Relaxed structures from a DFT study of the aqueous cleavage of the Ga-O bond of Ga(OH)2(H2O)-OGa(OH)2(H2O) (a cluster model of Ga2O3) by acid hydrolysis with H3O⁺; 3 further explicit waters, hydrolysis

They can include metastable forms and fragments. Learned potentials proposed many of the starting structures.

The reactants' complex (2 Ga, 17 H and 11 O atoms, charge +1, singlet), relaxed in B3LYP-D4 in a continuum of water:
30
pbc="F F F"
O 0.553 -3.641 -0.685
Ga -0.077 -1.943 -0.432
O -0.628 -1.696 1.322
O -1.218 -1.253 -1.735
O 1.334 -0.63 -0.571
Ga 1.076 1.267 -0.682
O 0.201 0.84 -2.51
O -0.637 1.835 0.006
O 2.247 2.497 -1.355
O -2.733 0.931 -1.268
O 1.891 1.432 1.17
O 1.482 -0.637 2.711
O -1.389 0.732 2.216
H 0.744 -3.819 -1.619
H -1.096 -2.459 1.693
H -1.544 -1.926 -2.351
H -0.394 0.037 -2.419
H -0.35 1.555 -2.868
H -1.447 1.568 -0.54
H 2.121 2.626 -2.306
H 2.096 -0.872 -0.019
H -2.341 0.033 -1.417
H -0.853 1.488 0.938
H -3.455 0.803 -0.634
H 1.691 2.25 1.652
H 1.73 0.655 1.802
H 0.758 -1.14 2.259
H 2.252 -1.227 2.707
H -0.838 0.892 2.998
H -1.177 -0.199 1.936

The products' complex (2 Ga, 17 H and 11 O atoms, charge +1, singlet), relaxed in B3LYP-D4 in a continuum of water:
30
pbc="F F F"
O 1.573 0.175 1.898
Ga 2.528 -0.152 0.357
O 4.181 -0.902 0.369
O 2.719 1.538 -0.529
O 1.281 -1.116 -0.73
Ga -0.903 1.772 -0.391
O 0.611 2.844 -0.539
O -2.539 2.58 -0.369
O -0.821 0.885 1.315
O -2.789 -1.285 -1.355
O -0.635 0.374 -1.602
O 0.094 -2.921 0.698
O -2.12 -1.395 1.231
H 2.048 0.714 2.549
H 4.198 -1.731 0.872
H 1.836 2.139 -0.546
H 3.101 1.519 -1.422
H 0.623 3.61 0.055
H -2.732 3.039 -1.201
H 0.13 0.635 1.602
H -1.362 0.036 1.351
H -3.589 -0.787 -1.576
H 0.82 -1.867 -0.217
H -2.037 -0.67 -1.551
H 0.536 -0.533 -1.121
H -0.474 0.682 -2.507
H -0.18 -3.717 0.217
H -0.745 -2.473 0.966
H -2.83 -1.6 1.858
H -2.525 -1.392 0.319
